Relaxed structures from a DFT study of these cases:
- H2O adsorbed on a full inhibitor layer of bis(dimethylamino)dimethylsilane (bound by SiMe2(NMe2)2 → SiC4H12N* + C2H6N*; 1.3 per nm²) on bare W(110)
- the reaction C4H12NSi* + H2O → C4H13NOSi + H* at a full inhibitor layer of bis(dimethylamino)dimethylsilane (bound by SiMe2(NMe2)2 → SiC4H12N* + C2H6N*; 1.3 per nm²) on bare W(110)
- the reaction C4H12NSi* + H2O → C4H13NSi + OH* at a full inhibitor layer of bis(dimethylamino)dimethylsilane (bound by SiMe2(NMe2)2 → SiC4H12N* + C2H6N*; 1.3 per nm²) on bare W(110)

They can include metastable forms and reference structures, such as a clean host or a free molecule. Learned potentials proposed many of the starting structures, and made any amorphous part.

A slab (C12H38N4OSi2W84), relaxed in r2SCAN+rVV10 with the first 42 atoms held:
141
Lattice="12.9382 0 0 -5.9863 11.47 0 0 0 27.5" pbc="T T F"
W 3.862 0.273 6
W 11.586 0.819 6
W 6.373 1.365 6
W 1.159 1.912 6
W 8.883 2.458 6
W 3.669 3.004 6
W -1.545 3.55 6
W 6.179 4.096 6
W 0.965 4.643 6
W 8.69 5.189 6
W 3.476 5.735 6
W -1.738 6.281 6
W 5.986 6.827 6
W 0.772 7.374 6
W 8.497 7.92 6
W 3.283 8.466 6
W -1.931 9.012 6
W 5.793 9.558 6
W 0.579 10.104 6
W -4.635 10.651 6
W 3.09 11.197 6
W 0 0 8.235
W 7.724 0.546 8.235
W 2.51 1.092 8.235
W 10.235 1.639 8.235
W 5.021 2.185 8.235
W -0.193 2.731 8.235
W 7.531 3.277 8.235
W 2.317 3.823 8.235
W 10.042 4.37 8.235
W 4.828 4.916 8.235
W -0.386 5.462 8.235
W 7.338 6.008 8.235
W 2.124 6.554 8.235
W -3.09 7.101 8.235
W 4.635 7.647 8.235
W -0.579 8.193 8.235
W 7.145 8.739 8.235
W 1.931 9.285 8.235
W -3.283 9.832 8.235
W 4.441 10.378 8.235
W -0.772 10.924 8.235
W 3.867 0.27 10.45
W -1.543 3.548 10.45
W 11.576 0.796 10.47
W 6.374 1.367 10.504
W 1.154 1.931 10.465
W 8.875 2.447 10.474
W 3.669 2.995 10.477
W 6.185 4.1 10.487
W 0.973 4.644 10.475
W 8.687 5.194 10.484
W 3.469 5.719 10.478
W -1.728 6.296 10.469
W 5.987 6.832 10.459
W 0.791 7.387 10.466
W 8.482 7.907 10.469
W 3.297 8.481 10.474
W -1.927 9.011 10.478
W 5.788 9.556 10.469
W 0.57 10.101 10.48
W -4.638 10.653 10.461
W 3.073 11.19 10.489
W 2.503 1.101 12.642
W 10.235 1.635 12.598
W -0.205 2.699 12.6
W 10.094 4.372 12.575
W 4.79 4.921 12.591
W -0.358 5.454 12.582
W 2.112 6.587 12.615
W 4.647 7.631 12.598
W 7.158 8.705 12.612
W -3.323 9.856 12.58
W -5.975 11.469 12.604
W 7.751 0.582 12.684
W 5.003 2.219 12.674
W 7.488 3.305 12.723
W 7.421 6.011 12.71
W -3.042 7.076 12.708
W -0.599 8.209 12.716
W 1.919 9.29 12.697
W -0.799 10.935 12.655
W 2.287 3.834 12.805
W 4.474 10.369 12.785
N 7.606 4.683 14.471
N -1.872 7.673 14.475
H 9.76 4.539 14.718
H -1.005 5.766 14.824
H -2.837 9.563 14.819
Si 3.029 2.033 14.944
H -0.023 10.149 14.899
H 5.555 4.763 14.965
Si 2.664 10.307 14.953
O -0.711 10.847 14.959
H 7.72 1.293 15.097
H 0.28 2.603 15.081
N 2.131 3.652 15.092
N 4.517 10.394 15.053
H 5.762 0.191 15.156
H 5.599 2.431 15.16
H 10.698 1.025 15.282
C 8.821 4.675 15.288
H 4.684 8.289 15.278
C 6.528 4.898 15.446
C -1.282 6.675 15.378
C -2.518 8.656 15.359
H 6.203 9.187 15.439
H 12.189 0.103 15.464
H 0.173 4.337 15.463
H 3.706 4.991 15.534
C 0.768 3.436 15.607
C 11.115 0.1 15.685
H 2.088 5.654 15.72
C 5.132 9.206 15.672
C 8.048 0.475 15.762
C 4.714 2.282 15.796
H 8.936 5.623 15.83
H -3.405 8.217 15.831
C 2.701 4.759 15.873
H 6.577 5.917 15.851
H -0.39 7.073 15.874
H 1.207 0.627 16.042
H 8.79 3.848 16.011
H -1.998 6.356 16.148
H 2.508 8.065 16.114
H -1.833 9.004 16.141
C 2.24 0.896 16.251
H 6.599 4.185 16.277
C 2.2 9.085 16.343
H -3.157 11.446 16.265
H 7.228 0.242 16.448
H 8.844 0.908 16.372
H 4.883 1.403 16.424
H 4.668 3.141 16.466
H 1.114 9.075 16.472
H 0.791 3.185 16.676
H 10.977 0.075 16.775
H 4.996 9.225 16.761
H 2.715 4.517 16.945
H 2.303 1.352 17.248
H 2.642 9.391 17.3

A slab (C8H25N3SiW84), relaxed in r2SCAN+rVV10 with the first 42 atoms held:
121
Lattice="12.9382 0 0 -5.9863 11.47 0 0 0 27.5" pbc="T T F"
W 3.862 0.273 6
W 11.586 0.819 6
W 6.373 1.365 6
W 1.159 1.912 6
W 8.883 2.458 6
W 3.669 3.004 6
W -1.545 3.55 6
W 6.179 4.096 6
W 0.965 4.643 6
W 8.69 5.189 6
W 3.476 5.735 6
W -1.738 6.281 6
W 5.986 6.827 6
W 0.772 7.374 6
W 8.497 7.92 6
W 3.283 8.466 6
W -1.931 9.012 6
W 5.793 9.558 6
W 0.579 10.104 6
W -4.635 10.651 6
W 3.09 11.197 6
W 0 0 8.235
W 7.724 0.546 8.235
W 2.51 1.092 8.235
W 10.235 1.639 8.235
W 5.021 2.185 8.235
W -0.193 2.731 8.235
W 7.531 3.277 8.235
W 2.317 3.823 8.235
W 10.042 4.37 8.235
W 4.828 4.916 8.235
W -0.386 5.462 8.235
W 7.338 6.008 8.235
W 2.124 6.554 8.235
W -3.09 7.101 8.235
W 4.635 7.647 8.235
W -0.579 8.193 8.235
W 7.145 8.739 8.235
W 1.931 9.285 8.235
W -3.283 9.832 8.235
W 4.441 10.378 8.235
W -0.772 10.924 8.235
W 3.874 0.271 10.448
W 11.583 0.808 10.467
W 6.376 1.386 10.486
W 1.149 1.926 10.467
W 8.874 2.453 10.475
W 3.667 2.997 10.482
W -1.547 3.544 10.456
W 6.179 4.104 10.496
W 0.972 4.639 10.474
W 8.686 5.195 10.487
W 3.468 5.719 10.486
W -1.73 6.294 10.472
W 5.985 6.838 10.464
W 0.788 7.379 10.47
W 8.485 7.907 10.473
W 3.285 8.475 10.472
W -1.932 9.002 10.474
W 5.791 9.557 10.473
W 0.581 10.099 10.477
W -4.637 10.645 10.464
W 3.083 11.2 10.477
W 7.728 0.566 12.642
W 2.497 1.072 12.615
W 10.215 1.618 12.628
W -0.21 2.683 12.608
W 10.09 4.365 12.582
W 4.788 4.935 12.593
W -0.37 5.431 12.58
W 2.103 6.561 12.637
W 4.651 7.657 12.618
W 7.16 8.712 12.629
W -3.29 9.853 12.592
W 4.435 10.372 12.644
W -0.769 10.939 12.592
W 6.939 11.456 12.636
W 5.01 2.207 12.715
W 7.497 3.3 12.734
W 7.42 6.007 12.719
W -3.039 7.088 12.72
W -0.611 8.224 12.732
W 1.926 9.297 12.661
W 2.293 3.835 12.802
H 1.152 7.974 13.791
N 7.624 4.674 14.47
N -1.835 7.674 14.482
H 9.784 4.504 14.708
H -0.998 5.752 14.82
H -2.793 9.568 14.814
Si 3.063 1.969 14.897
H 5.68 2.403 14.9
H 5.578 4.751 14.965
H 0.319 2.592 15.097
N 2.198 3.6 15.084
C 8.847 4.669 15.278
C -1.237 6.672 15.375
C -2.328 8.737 15.369
H 0.266 4.328 15.492
H 3.823 4.872 15.542
C 6.548 4.867 15.453
C 4.833 2.122 15.563
C 0.838 3.409 15.619
H 2.235 5.584 15.783
H 8.976 5.627 15.797
H -0.324 7.058 15.842
C 2.818 4.663 15.889
H 6.599 5.875 15.882
H -1.507 9.183 15.947
H 5.098 1.141 15.961
H 8.814 3.853 16.012
H 1.265 0.61 16.062
H -3.088 8.343 16.056
C 2.31 0.861 16.242
H -1.936 6.373 16.167
H 6.616 4.131 16.262
H -3.109 11.399 16.261
H 4.853 2.853 16.375
H 0.871 3.15 16.684
H 2.845 4.38 16.951
H 2.406 1.332 17.228

A slab (C12H38N4OSi2W84), relaxed in r2SCAN+rVV10 with the first 42 atoms held:
141
Lattice="12.9382 0 0 -5.9863 11.47 0 0 0 27.5" pbc="T T F"
W 3.862 0.273 6
W 11.586 0.819 6
W 6.373 1.365 6
W 1.159 1.912 6
W 8.883 2.458 6
W 3.669 3.004 6
W -1.545 3.55 6
W 6.179 4.096 6
W 0.965 4.643 6
W 8.69 5.189 6
W 3.476 5.735 6
W -1.738 6.281 6
W 5.986 6.827 6
W 0.772 7.374 6
W 8.497 7.92 6
W 3.283 8.466 6
W -1.931 9.012 6
W 5.793 9.558 6
W 0.579 10.104 6
W -4.635 10.651 6
W 3.09 11.197 6
W 0 0 8.235
W 7.724 0.546 8.235
W 2.51 1.092 8.235
W 10.235 1.639 8.235
W 5.021 2.185 8.235
W -0.193 2.731 8.235
W 7.531 3.277 8.235
W 2.317 3.823 8.235
W 10.042 4.37 8.235
W 4.828 4.916 8.235
W -0.386 5.462 8.235
W 7.338 6.008 8.235
W 2.124 6.554 8.235
W -3.09 7.101 8.235
W 4.635 7.647 8.235
W -0.579 8.193 8.235
W 7.145 8.739 8.235
W 1.931 9.285 8.235
W -3.283 9.832 8.235
W 4.441 10.378 8.235
W -0.772 10.924 8.235
W 3.867 0.27 10.45
W -1.543 3.548 10.45
W 11.576 0.796 10.47
W 6.374 1.367 10.504
W 1.154 1.931 10.465
W 8.875 2.447 10.474
W 3.669 2.995 10.477
W 6.185 4.1 10.487
W 0.973 4.644 10.475
W 8.687 5.194 10.484
W 3.469 5.719 10.478
W -1.728 6.296 10.469
W 5.987 6.832 10.459
W 0.791 7.387 10.466
W 8.482 7.907 10.469
W 3.297 8.481 10.474
W -1.927 9.011 10.478
W 5.788 9.556 10.469
W 0.57 10.101 10.481
W -4.638 10.653 10.461
W 3.073 11.19 10.489
W 2.503 1.102 12.642
W 10.235 1.635 12.598
W -0.205 2.699 12.601
W 10.094 4.372 12.575
W 4.79 4.921 12.591
W -0.358 5.454 12.582
W 2.112 6.587 12.615
W 4.647 7.631 12.598
W 7.158 8.705 12.612
W -3.323 9.856 12.58
W -5.975 11.469 12.604
W 7.751 0.582 12.685
W 5.003 2.22 12.674
W 7.488 3.305 12.723
W 7.421 6.011 12.71
W -3.042 7.077 12.708
W -0.6 8.209 12.716
W 1.919 9.29 12.697
W -0.799 10.935 12.655
W 2.288 3.834 12.805
W 4.474 10.369 12.785
N 7.605 4.683 14.471
N -1.873 7.673 14.475
H 9.76 4.538 14.718
H -1.006 5.767 14.824
H -2.837 9.563 14.819
Si 3.029 2.033 14.944
H -0.021 10.152 14.899
H 5.555 4.763 14.965
Si 2.663 10.308 14.952
O -0.711 10.848 14.959
H 7.72 1.294 15.094
H 0.279 2.603 15.08
N 2.13 3.652 15.092
N 4.516 10.393 15.053
H 5.759 0.193 15.157
H 5.599 2.431 15.163
H 10.7 1.024 15.283
C 8.821 4.675 15.288
H 4.681 8.288 15.277
C 6.527 4.898 15.446
C -1.283 6.675 15.378
C -2.519 8.656 15.358
H 6.201 9.184 15.439
H 12.189 0.099 15.466
H 0.174 4.338 15.463
H 3.706 4.991 15.535
C 0.767 3.437 15.606
C 11.115 0.098 15.686
H 2.088 5.655 15.719
C 5.13 9.203 15.671
C 8.048 0.476 15.76
C 4.713 2.282 15.798
H 8.936 5.624 15.829
H -3.405 8.217 15.83
C 2.701 4.759 15.873
H 6.577 5.917 15.851
H -0.39 7.074 15.874
H 1.206 0.627 16.041
H 8.789 3.848 16.011
H -1.998 6.356 16.148
H 2.505 8.067 16.116
H -1.833 9.005 16.141
C 2.239 0.896 16.251
H 6.598 4.185 16.277
C 2.199 9.088 16.345
H -3.159 11.446 16.265
H 7.228 0.245 16.447
H 8.845 0.91 16.369
H 4.881 1.404 16.426
H 4.667 3.142 16.468
H 1.112 9.079 16.473
H 0.79 3.186 16.675
H 10.976 0.073 16.777
H 4.993 9.223 16.761
H 2.714 4.518 16.945
H 2.301 1.352 17.248
H 2.641 9.394 17.301

A slab (C12H38N4OSi2W84), relaxed in r2SCAN+rVV10 with the first 42 atoms held:
141
Lattice="12.9382 0 0 -5.9863 11.47 0 0 0 27.5" pbc="T T F"
W 3.862 0.273 6
W 11.586 0.819 6
W 6.373 1.365 6
W 1.159 1.912 6
W 8.883 2.458 6
W 3.669 3.004 6
W -1.545 3.55 6
W 6.179 4.096 6
W 0.965 4.643 6
W 8.69 5.189 6
W 3.476 5.735 6
W -1.738 6.281 6
W 5.986 6.827 6
W 0.772 7.374 6
W 8.497 7.92 6
W 3.283 8.466 6
W -1.931 9.012 6
W 5.793 9.558 6
W 0.579 10.104 6
W -4.635 10.651 6
W 3.09 11.197 6
W 0 0 8.235
W 7.724 0.546 8.235
W 2.51 1.092 8.235
W 10.235 1.639 8.235
W 5.021 2.185 8.235
W -0.193 2.731 8.235
W 7.531 3.277 8.235
W 2.317 3.823 8.235
W 10.042 4.37 8.235
W 4.828 4.916 8.235
W -0.386 5.462 8.235
W 7.338 6.008 8.235
W 2.124 6.554 8.235
W -3.09 7.101 8.235
W 4.635 7.647 8.235
W -0.579 8.193 8.235
W 7.145 8.739 8.235
W 1.931 9.285 8.235
W -3.283 9.832 8.235
W 4.441 10.378 8.235
W -0.772 10.924 8.235
W -1.544 3.549 10.446
W 3.872 0.274 10.453
W 11.576 0.797 10.469
W 6.373 1.367 10.507
W 1.153 1.931 10.463
W 8.873 2.443 10.475
W 3.666 2.994 10.481
W 6.183 4.099 10.488
W 0.972 4.643 10.473
W 8.687 5.195 10.481
W 3.469 5.718 10.477
W -1.731 6.295 10.467
W 5.987 6.834 10.459
W 0.789 7.384 10.464
W 8.481 7.906 10.468
W 3.296 8.48 10.472
W -1.925 9.012 10.477
W 5.79 9.554 10.468
W 0.573 10.108 10.486
W -4.637 10.653 10.461
W 3.075 11.188 10.487
W 2.496 1.097 12.65
W 10.245 1.636 12.588
W -0.201 2.697 12.601
W 10.093 4.368 12.574
W 4.787 4.928 12.586
W -0.361 5.453 12.579
W 2.111 6.585 12.612
W 4.645 7.633 12.599
W 7.16 8.706 12.616
W -3.325 9.859 12.57
W -5.975 11.466 12.608
W 7.749 0.584 12.725
W 4.999 2.22 12.691
W 7.492 3.315 12.707
W 7.423 6.013 12.711
W -3.04 7.073 12.709
W -0.607 8.207 12.714
W 1.913 9.277 12.68
W -0.792 10.941 12.662
W 2.283 3.835 12.799
W 4.476 10.37 12.774
N 7.614 4.685 14.471
N -1.868 7.614 14.502
H 7.643 1.407 14.743
H 9.769 4.515 14.711
H -0.95 5.714 14.764
Si 3.026 2.028 14.931
H -3.001 9.377 14.926
H -0.281 9.963 14.93
Si 2.601 10.372 14.892
H 5.604 2.494 14.961
H 5.568 4.806 14.97
N 4.452 10.42 15.044
O -0.705 10.846 14.96
H 0.285 2.615 15.098
N 2.143 3.653 15.09
H -1.634 10.7 15.184
H 10.703 1.045 15.26
C 8.832 4.667 15.282
H 4.544 8.312 15.285
C -1.23 6.601 15.353
C -2.541 8.519 15.442
H 12.143 0.071 15.539
C 7.977 0.619 15.467
H 0.195 4.351 15.479
C 6.543 4.91 15.451
H 3.736 4.974 15.522
H 6.089 9.161 15.471
C 4.761 2.281 15.646
C 0.784 3.447 15.618
C 11.059 0.109 15.697
H 2.129 5.652 15.737
C 5.016 9.216 15.683
H 8.96 5.616 15.82
H -0.332 7 15.839
C 2.734 4.747 15.873
H 6.616 5.924 15.866
H 8.751 1.124 16.047
H 8.794 3.845 16.01
H -3.365 8.002 15.95
H 7.104 0.451 16.098
H -1.916 6.231 16.128
H 1.242 0.697 16.166
H 5.032 1.37 16.177
H -1.853 8.887 16.22
C 2.284 0.964 16.334
H 6.602 4.187 16.274
H 2.35 8.257 16.256
H 2.843 0.027 16.417
H 4.742 3.104 16.362
C 2.082 9.306 16.388
H 0.998 9.355 16.523
H 0.815 3.2 16.688
H 10.854 0.105 16.778
H 4.858 9.247 16.769
H 2.761 4.495 16.942
H 2.374 1.477 17.3
H 2.542 9.681 17.31

A slab (C12H36N4Si2W84), relaxed in r2SCAN+rVV10 with the first 42 atoms held:
138
Lattice="12.9382 0 0 -5.9863 11.47 0 0 0 27.5" pbc="T T F"
W 3.862 0.273 6
W 11.586 0.819 6
W 6.373 1.365 6
W 1.159 1.912 6
W 8.883 2.458 6
W 3.669 3.004 6
W -1.545 3.55 6
W 6.179 4.096 6
W 0.965 4.643 6
W 8.69 5.189 6
W 3.476 5.735 6
W -1.738 6.281 6
W 5.986 6.827 6
W 0.772 7.374 6
W 8.497 7.92 6
W 3.283 8.466 6
W -1.931 9.012 6
W 5.793 9.558 6
W 0.579 10.104 6
W -4.635 10.651 6
W 3.09 11.197 6
W 0 0 8.235
W 7.724 0.546 8.235
W 2.51 1.092 8.235
W 10.235 1.639 8.235
W 5.021 2.185 8.235
W -0.193 2.731 8.235
W 7.531 3.277 8.235
W 2.317 3.823 8.235
W 10.042 4.37 8.235
W 4.828 4.916 8.235
W -0.386 5.462 8.235
W 7.338 6.008 8.235
W 2.124 6.554 8.235
W -3.09 7.101 8.235
W 4.635 7.647 8.235
W -0.579 8.193 8.235
W 7.145 8.739 8.235
W 1.931 9.285 8.235
W -3.283 9.832 8.235
W 4.441 10.378 8.235
W -0.772 10.924 8.235
W 3.872 0.271 10.447
W -1.544 3.551 10.449
W 11.574 0.797 10.472
W 6.381 1.38 10.497
W 1.151 1.932 10.462
W 8.875 2.444 10.479
W 3.668 2.994 10.48
W 6.184 4.099 10.493
W 0.973 4.644 10.476
W 8.688 5.197 10.485
W 3.469 5.717 10.479
W -1.728 6.298 10.474
W 5.989 6.835 10.462
W 0.788 7.383 10.462
W 8.483 7.908 10.477
W 3.299 8.479 10.469
W -1.932 9.003 10.472
W 5.79 9.555 10.47
W 0.573 10.106 10.474
W -4.639 10.649 10.463
W 3.076 11.19 10.489
W 2.504 1.09 12.633
W 10.236 1.638 12.591
W -0.199 2.698 12.598
W 10.098 4.378 12.579
W 4.79 4.919 12.589
W -0.357 5.457 12.584
W 2.11 6.58 12.612
W 4.645 7.636 12.596
W 7.16 8.711 12.625
W -3.311 9.858 12.593
W -0.795 10.93 12.582
W 6.955 11.462 12.608
W 7.722 0.579 12.735
W 5.002 2.202 12.698
W 7.496 3.313 12.71
W 7.421 6.016 12.715
W -3.043 7.091 12.724
W -0.602 8.225 12.727
W 1.909 9.279 12.655
W 2.293 3.834 12.804
W 4.464 10.376 12.785
N 7.607 4.676 14.47
N -1.837 7.705 14.482
H 9.762 4.559 14.719
H 7.617 1.396 14.781
H -1.042 5.773 14.84
H -2.754 9.626 14.799
Si 2.997 1.98 14.928
H 5.554 4.724 14.948
Si 2.546 10.355 14.876
H 5.582 2.41 14.984
H 0.262 2.642 15.076
N 2.151 3.626 15.09
N 4.391 10.453 15.054
H 10.537 1.09 15.247
C 8.82 4.679 15.289
H 4.557 8.354 15.322
C 6.521 4.85 15.443
C -1.266 6.699 15.389
C -2.331 8.776 15.359
H 12.027 0.191 15.54
C 7.854 0.559 15.484
H 0.222 4.379 15.466
H 6.061 9.262 15.545
C 4.738 2.146 15.648
C 0.782 3.456 15.604
H 3.785 4.879 15.565
C 10.942 0.177 15.694
C 4.981 9.278 15.724
H 2.199 5.614 15.772
H 8.924 5.626 15.835
C 2.77 4.687 15.897
H 6.557 5.854 15.883
H -0.348 7.068 15.859
H 6.92 0.349 16.006
H 8.798 3.848 16.008
H -3.117 8.396 16.025
H -1.518 9.198 15.967
H 1.169 0.674 16.117
H 4.974 1.166 16.068
H 8.558 1.01 16.188
H 6.588 4.107 16.248
H -1.979 6.423 16.179
H 2.319 8.197 16.165
C 2.219 0.904 16.291
H 0.89 9.222 16.292
C 1.983 9.225 16.294
H -3.224 11.426 16.314
H 4.753 2.879 16.458
H 0.796 3.198 16.672
H 10.733 0.177 16.773
H 4.789 9.316 16.805
H 2.775 4.414 16.962
H 2.327 1.378 17.275
H 2.326 9.601 17.265

A slab (C8H25N3OSiW84), relaxed in r2SCAN+rVV10 with the first 42 atoms held:
122
Lattice="12.9382 0 0 -5.9863 11.47 0 0 0 27.5" pbc="T T F"
W 3.862 0.273 6
W 11.586 0.819 6
W 6.373 1.365 6
W 1.159 1.912 6
W 8.883 2.458 6
W 3.669 3.004 6
W -1.545 3.55 6
W 6.179 4.096 6
W 0.965 4.643 6
W 8.69 5.189 6
W 3.476 5.735 6
W -1.738 6.281 6
W 5.986 6.827 6
W 0.772 7.374 6
W 8.497 7.92 6
W 3.283 8.466 6
W -1.931 9.012 6
W 5.793 9.558 6
W 0.579 10.104 6
W -4.635 10.651 6
W 3.09 11.197 6
W 0 0 8.235
W 7.724 0.546 8.235
W 2.51 1.092 8.235
W 10.235 1.639 8.235
W 5.021 2.185 8.235
W -0.193 2.731 8.235
W 7.531 3.277 8.235
W 2.317 3.823 8.235
W 10.042 4.37 8.235
W 4.828 4.916 8.235
W -0.386 5.462 8.235
W 7.338 6.008 8.235
W 2.124 6.554 8.235
W -3.09 7.101 8.235
W 4.635 7.647 8.235
W -0.579 8.193 8.235
W 7.145 8.739 8.235
W 1.931 9.285 8.235
W -3.283 9.832 8.235
W 4.441 10.378 8.235
W -0.772 10.924 8.235
W 3.872 0.276 10.445
W 11.588 0.808 10.467
W 6.374 1.382 10.487
W 1.152 1.93 10.467
W 8.875 2.453 10.473
W 3.667 2.998 10.48
W -1.545 3.543 10.455
W 6.18 4.106 10.491
W 0.971 4.643 10.472
W 8.686 5.195 10.486
W 3.469 5.722 10.485
W -1.727 6.295 10.468
W 5.988 6.839 10.462
W 0.791 7.386 10.472
W 8.486 7.909 10.472
W 3.295 8.475 10.462
W -1.923 9.002 10.489
W 5.793 9.558 10.472
W 0.578 10.098 10.501
W -4.635 10.646 10.463
W 3.085 11.196 10.481
W 7.771 0.634 12.639
W 2.504 1.073 12.619
W 10.233 1.628 12.63
W -0.199 2.692 12.603
W 10.1 4.379 12.577
W 4.792 4.932 12.592
W -0.351 5.465 12.585
W 2.117 6.571 12.608
W 4.628 7.657 12.617
W 7.138 8.718 12.629
W -3.311 9.857 12.586
W -0.764 10.97 12.626
W 6.939 11.468 12.635
W 5.022 2.194 12.7
W 7.496 3.308 12.731
W 7.409 6.017 12.717
W -3.054 7.094 12.716
W 1.963 9.305 12.686
W 4.423 10.378 12.652
W 2.3 3.827 12.804
W -0.63 8.167 12.755
O 0.274 9.584 14.087
N 7.609 4.68 14.467
N -1.93 7.676 14.505
H 9.764 4.575 14.711
H -2.712 9.662 14.762
Si 3.034 1.979 14.916
H 5.56 4.703 14.945
H -1.149 5.752 14.919
H 5.63 2.38 15.009
H 0.31 9.558 15.049
H 0.291 2.658 15.1
N 2.191 3.625 15.085
C 8.823 4.675 15.285
C -2.427 8.768 15.346
C 6.522 4.847 15.441
C -1.364 6.693 15.439
H 0.275 4.399 15.469
H 3.838 4.868 15.545
C 0.825 3.469 15.614
C 4.778 2.105 15.655
H 2.263 5.62 15.749
H 8.918 5.613 15.847
C 2.824 4.688 15.881
H 6.545 5.853 15.876
H -0.435 7.07 15.889
H -3.3 8.451 15.926
H 1.164 0.662 16.021
H 5.012 1.112 16.046
H 8.809 3.828 15.983
H -1.657 9.12 16.053
C 2.21 0.884 16.233
H 6.599 4.107 16.248
H -2.067 6.462 16.25
H -3.238 11.405 16.262
H 4.783 2.816 16.487
H 0.846 3.224 16.683
H 2.829 4.423 16.947
H 2.289 1.346 17.225

A slab (C8H25N3OSiW84), relaxed in r2SCAN+rVV10 with the first 42 atoms held:
122
Lattice="12.9382 0 0 -5.9863 11.47 0 0 0 27.5" pbc="T T F"
W 3.862 0.273 6
W 11.586 0.819 6
W 6.373 1.366 6
W 1.159 1.912 6
W 8.883 2.458 6
W 3.669 3.004 6
W -1.545 3.55 6
W 6.18 4.096 6
W 0.966 4.643 6
W 8.69 5.189 6
W 3.476 5.735 6
W -1.738 6.281 6
W 5.986 6.827 6
W 0.772 7.374 6
W 8.497 7.92 6
W 3.283 8.466 6
W -1.931 9.012 6
W 5.793 9.558 6
W 0.579 10.104 6
W -4.635 10.651 6
W 3.09 11.197 6
W 0 0 8.235
W 7.724 0.546 8.235
W 2.51 1.092 8.235
W 10.235 1.639 8.235
W 5.021 2.185 8.235
W -0.193 2.731 8.235
W 7.531 3.277 8.235
W 2.317 3.823 8.235
W 10.042 4.37 8.235
W 4.828 4.916 8.235
W -0.386 5.462 8.235
W 7.338 6.008 8.235
W 2.124 6.554 8.235
W -3.09 7.1 8.235
W 4.635 7.647 8.235
W -0.579 8.193 8.235
W 7.145 8.739 8.235
W 1.931 9.285 8.235
W -3.283 9.832 8.235
W 4.442 10.378 8.235
W -0.772 10.924 8.235
W 3.873 0.27 10.448
W 11.584 0.809 10.467
W 6.375 1.385 10.483
W 1.15 1.927 10.466
W 8.874 2.453 10.473
W 3.666 2.996 10.483
W -1.548 3.544 10.454
W 6.181 4.102 10.493
W 0.974 4.64 10.474
W 8.685 5.196 10.486
W 3.468 5.712 10.484
W -1.731 6.3 10.476
W 5.985 6.838 10.465
W 0.786 7.377 10.49
W 8.484 7.908 10.471
W 3.282 8.47 10.479
W -1.936 9.001 10.47
W 5.79 9.556 10.468
W 0.577 10.091 10.485
W -4.638 10.646 10.462
W 3.085 11.202 10.466
W 7.721 0.558 12.636
W 2.495 1.068 12.615
W 10.212 1.614 12.623
W -0.208 2.682 12.609
W 10.084 4.365 12.581
W 4.791 4.936 12.59
W -0.39 5.401 12.574
W 4.67 7.65 12.613
W 7.165 8.711 12.628
W 1.963 9.347 12.648
W -3.29 9.852 12.588
W 4.434 10.358 12.644
W -0.782 10.937 12.592
W 6.939 11.456 12.63
W 5.009 2.208 12.712
W 7.492 3.298 12.732
W 7.418 5.999 12.723
W 2.091 6.542 12.661
W -3.037 7.087 12.722
W 2.293 3.851 12.809
W -0.635 8.231 12.774
O 1.217 8.003 14.108
N 7.609 4.668 14.473
N -1.869 7.649 14.511
H 9.766 4.537 14.717
H -0.914 5.777 14.826
Si 3.063 1.955 14.897
H 5.673 2.403 14.92
H -2.889 9.505 14.854
H 5.56 4.727 14.959
H 1.4 8.181 15.038
H 0.32 2.57 15.1
N 2.195 3.584 15.095
C 8.824 4.65 15.29
C -1.271 6.648 15.395
C -2.388 8.695 15.404
H 0.258 4.302 15.503
C 6.527 4.854 15.451
C 4.828 2.11 15.577
C 0.834 3.386 15.627
H 3.813 4.86 15.564
H 2.219 5.55 15.836
H 8.93 5.589 15.85
C 2.813 4.633 15.918
H 6.568 5.862 15.88
H 5.095 1.122 15.958
H 8.801 3.805 15.99
H -0.425 7.067 15.958
H -1.578 9.166 15.98
H 1.264 0.589 16.055
H -1.996 6.264 16.123
H -3.127 8.274 16.099
C 2.308 0.842 16.239
H 6.598 4.118 16.261
H -3.109 11.381 16.255
H 4.842 2.824 16.404
H 0.866 3.122 16.692
H 2.853 4.329 16.973
H 2.401 1.309 17.227
